Relaxed structures from a DFT study of atomic Cl adsorbed on bare InP(110)

They can include metastable forms and reference structures, such as a clean host or a free molecule. Learned potentials proposed many of the starting structures, and made any amorphous part.

A slab (ClIn30P30, net moment 1 μB), relaxed in r2SCAN+rVV10 with the first 24 atoms held:
61
Lattice="12.4857 0 0 0 11.7716 0 0 0 26" pbc="T T F"
P 2.082 1.655 5
P 6.243 1.657 5.001
P 10.404 1.655 5
P 2.081 7.543 5.002
P 6.243 7.545 5.001
P 10.405 7.543 5.002
In 0 0.414 5.651
In 4.163 0.413 5.651
In 8.323 0.413 5.651
In 0 6.3 5.651
In 4.162 6.301 5.651
In 8.323 6.301 5.651
In 2.083 2.927 7.23
In 6.243 2.928 7.231
In 10.403 2.927 7.23
In 2.08 8.813 7.234
In 6.243 8.815 7.232
In 10.406 8.813 7.234
P 0 4.403 7.308
P 4.162 4.407 7.311
P 8.323 4.407 7.311
P 0 10.293 7.313
P 4.161 10.292 7.313
P 8.325 10.292 7.313
In 0.007 0 9.403
In 4.144 0 9.406
In 8.333 0.005 9.387
P 2.08 1.506 9.384
P 6.239 1.481 9.357
P 10.409 1.498 9.388
In 0.005 5.882 9.392
In 4.156 5.904 9.394
In 8.321 5.904 9.39
P 2.074 7.399 9.393
P 6.24 7.405 9.402
P 10.414 7.386 9.383
In 6.221 2.978 11.435
P 8.334 10.249 11.441
In 10.414 2.927 11.532
P 0.018 4.38 11.457
P 4.141 4.426 11.484
P 8.33 4.399 11.463
In 10.436 8.79 11.544
P 0.011 10.304 11.499
P 4.157 10.326 11.481
In 2.102 2.88 11.562
In 2.098 8.81 11.561
In 6.206 8.815 11.582
In 8.486 0.332 13.114
In 0.011 6.276 13.114
In 8.321 6.305 13.115
In 0.017 0.425 13.173
In 4.157 6.327 13.16
P 6.194 1.328 13.381
In 3.918 0.051 13.55
P 2.05 1.709 13.818
P 10.424 1.692 13.806
P 2.061 7.542 13.793
P 6.257 7.539 13.804
P 10.415 7.519 13.767
Cl 4.144 10.368 15.416

A slab (ClIn30P30, net moment 1 μB), relaxed in r2SCAN+rVV10 with the first 24 atoms held:
61
Lattice="12.4857 0 0 0 11.7716 0 0 0 26" pbc="T T F"
P 2.082 1.655 5
P 6.243 1.657 5.001
P 10.404 1.655 5
P 2.081 7.543 5.002
P 6.243 7.545 5.001
P 10.405 7.543 5.002
In 0 0.414 5.651
In 4.163 0.413 5.651
In 8.323 0.413 5.651
In 0 6.3 5.651
In 4.162 6.301 5.651
In 8.323 6.301 5.651
In 2.083 2.927 7.23
In 6.243 2.928 7.231
In 10.403 2.927 7.23
In 2.08 8.813 7.234
In 6.243 8.815 7.232
In 10.406 8.813 7.234
P 0 4.403 7.308
P 4.162 4.407 7.311
P 8.323 4.407 7.311
P 0 10.293 7.313
P 4.161 10.292 7.313
P 8.325 10.292 7.313
In 4.171 0.008 9.405
In 8.335 0.027 9.383
In 12.483 0 9.405
P 2.083 1.497 9.382
P 6.247 1.517 9.389
P 10.415 1.514 9.386
In 4.144 5.899 9.38
In 8.34 5.894 9.387
In 12.475 5.873 9.401
P 2.067 7.391 9.399
P 6.24 7.369 9.37
P 10.412 7.396 9.401
P 4.162 4.362 11.423
In 6.287 8.897 11.438
P 8.341 10.355 11.442
P 8.336 4.381 11.453
P 12.455 4.364 11.471
In 2.083 8.835 11.539
In 10.382 8.848 11.544
P 4.168 10.309 11.507
P 12.484 10.301 11.499
In 10.377 2.827 11.611
In 2.058 2.891 11.551
In 6.264 2.875 11.591
In 3.975 6.203 13.095
In 8.548 6.23 13.129
In 0.001 6.268 13.103
In 4.183 0.445 13.188
In 12.442 0.415 13.197
P 6.259 7.273 13.439
In 8.246 0.133 13.492
P 10.338 1.589 13.828
P 2.062 1.653 13.787
P 6.246 1.689 13.809
P 2.044 7.562 13.799
P 10.478 7.593 13.817
Cl 7.861 10.067 15.049
